Relaxed structures: P4/mmm NbRu(110) on Imm2 Cu2GeTe3(010)

5 cells of NbRu(110) on 3 of Cu2GeTe3(010), with [1-10] along [100]; the film is strained by +3.9% and −0.4% in the plane and −3.1% along its normal. The learned potential PET-MAD placed the film on the substrate, for up to three pairs of terminations. DFT then relaxed up to 6 Å on each side of the interface, with the rest of the substrate held and the rest of the film rigid, and the same atoms of each slab alone.

The interface (12 Cu, 6 Ge, 30 Nb, 30 Ru and 18 Te atoms), relaxed in r2SCAN+rVV10:
96
Lattice="4.2799 0 0 0 17.6584 0 0 0 38.4" pbc="T T F"
Te 2.133 4.366 7.515
Te 2.133 10.252 7.515
Te 2.133 16.138 7.515
Cu 4.275 5.487 8.195
Cu 4.275 11.373 8.195
Cu 4.275 17.259 8.195
Te 4.277 1.495 9.815
Ge 2.137 3.132 9.769
Te 4.277 7.381 9.815
Ge 2.137 9.018 9.769
Te 4.277 13.268 9.815
Ge 2.137 14.904 9.769
Cu 0.002 0.016 11.894
Cu 0.002 5.902 11.894
Cu 0.002 11.789 11.894
Te 2.141 4.535 11.97
Te 2.141 10.421 11.97
Te 2.141 16.307 11.97
Te 0.053 1.575 13.896
Cu 2.197 2.9 13.913
Te 0.108 7.431 13.904
Cu 2.236 8.784 13.93
Cu 1.954 14.619 13.933
Te 4.091 13.222 14.005
Te 1.792 16.326 15.908
Te 2.726 4.352 15.994
Ge 3.956 0.389 16.247
Ge 0.504 6.121 16.186
Te 1.96 10.088 16.165
Ge 4.119 11.874 16.325
Te 3.692 14.099 18.242
Cu 3.533 3.838 18.388
Cu 1.592 9.083 18.522
Cu 1.54 16.266 18.511
Te 1.431 1.755 18.552
Te 3.692 7.428 18.686
Nb 1.483 4.006 20.237
Nb 1.526 11.022 20.245
Nb 1.525 14.269 20.193
Ru 3.671 9.58 20.39
Ru 3.625 2.233 20.472
Ru 3.637 5.451 20.483
Ru 3.659 12.662 20.507
Ru 3.658 15.881 20.46
Nb 1.51 7.383 20.702
Nb 1.494 0.076 20.789
Nb 3.644 0.262 22.476
Ru 1.5 2.297 22.475
Nb 3.638 3.772 22.513
Ru 1.502 5.415 22.521
Nb 3.658 7.471 22.465
Ru 1.52 9.519 22.46
Ru 1.519 12.677 22.508
Nb 3.66 14.368 22.5
Ru 1.518 15.806 22.532
Nb 3.66 10.963 22.615
Nb 1.508 0.279 24.318
Nb 1.507 7.375 24.316
Ru 3.645 2.076 24.631
Ru 3.648 5.589 24.629
Ru 3.653 9.139 24.645
Ru 3.655 12.739 24.64
Ru 3.654 16.071 24.64
Nb 1.503 3.837 24.704
Nb 1.514 14.368 24.707
Nb 1.515 10.888 24.754
Nb 3.648 0.32 26.733
Ru 1.511 2.051 26.735
Nb 3.648 3.852 26.733
Ru 1.511 5.583 26.735
Nb 3.648 7.384 26.733
Ru 1.511 9.115 26.735
Nb 3.648 10.915 26.733
Ru 1.511 12.646 26.735
Nb 3.648 14.447 26.733
Ru 1.511 16.178 26.735
Ru 3.652 2.081 28.818
Ru 3.652 5.613 28.818
Ru 3.652 9.144 28.818
Ru 3.652 12.676 28.818
Ru 3.652 16.208 28.818
Nb 1.507 0.258 28.889
Nb 1.507 3.79 28.889
Nb 1.507 7.322 28.889
Nb 1.507 10.854 28.889
Nb 1.507 14.385 28.889
Ru 1.522 1.991 30.809
Ru 1.522 5.523 30.809
Ru 1.522 9.055 30.809
Ru 1.522 12.586 30.809
Ru 1.522 16.118 30.809
Nb 3.644 0.557 30.974
Nb 3.644 4.089 30.974
Nb 3.644 7.621 30.974
Nb 3.644 11.152 30.974
Nb 3.644 14.684 30.974

The strained slab of P4/mmm NbRu(110) alone (30 Nb and 30 Ru atoms), relaxed in r2SCAN+rVV10:
60
Lattice="4.2799 0 0 0 17.6584 0 0 0 24" pbc="T T F"
Nb 1.507 11.108 6.539
Nb 1.506 14.414 6.569
Nb 1.507 3.833 6.662
Ru 3.645 12.784 6.814
Ru 3.646 9.587 6.853
Ru 3.645 15.93 6.896
Ru 3.646 2.323 6.968
Ru 3.647 5.447 6.974
Nb 1.507 0.383 7.117
Nb 1.508 7.239 7.112
Nb 3.646 0.265 8.829
Nb 3.647 7.518 8.81
Ru 1.507 9.525 8.826
Nb 3.647 11.032 8.8
Ru 1.507 12.7 8.816
Ru 1.507 2.3 8.935
Ru 1.507 5.438 8.945
Nb 3.646 14.4 8.879
Ru 1.506 15.865 8.881
Nb 3.647 3.876 8.977
Nb 1.506 0.293 10.741
Nb 1.506 7.446 10.732
Ru 3.647 2.054 11.028
Ru 3.647 5.729 11.032
Ru 3.647 9.308 10.961
Nb 1.506 10.941 11.034
Ru 3.647 12.666 10.992
Ru 3.647 16.198 11.009
Nb 1.506 3.86 11.139
Nb 1.506 14.408 11.088
Nb 3.644 0.373 13.101
Ru 1.507 2.104 13.104
Nb 3.644 3.904 13.101
Ru 1.507 5.636 13.104
Nb 3.644 7.436 13.101
Ru 1.507 9.167 13.104
Nb 3.644 10.968 13.101
Ru 1.507 12.699 13.104
Nb 3.644 14.5 13.101
Ru 1.507 16.231 13.104
Ru 3.649 2.134 15.186
Ru 3.649 5.665 15.186
Ru 3.649 9.197 15.186
Ru 3.649 12.729 15.186
Ru 3.649 16.26 15.186
Nb 1.504 0.311 15.257
Nb 1.504 3.843 15.257
Nb 1.504 7.374 15.257
Nb 1.504 10.906 15.257
Nb 1.504 14.438 15.257
Ru 1.519 2.044 17.177
Ru 1.519 5.576 17.177
Ru 1.519 9.107 17.177
Ru 1.519 12.639 17.177
Ru 1.519 16.171 17.177
Nb 3.64 0.61 17.342
Nb 3.64 4.142 17.342
Nb 3.64 7.673 17.342
Nb 3.64 11.205 17.342
Nb 3.64 14.737 17.342
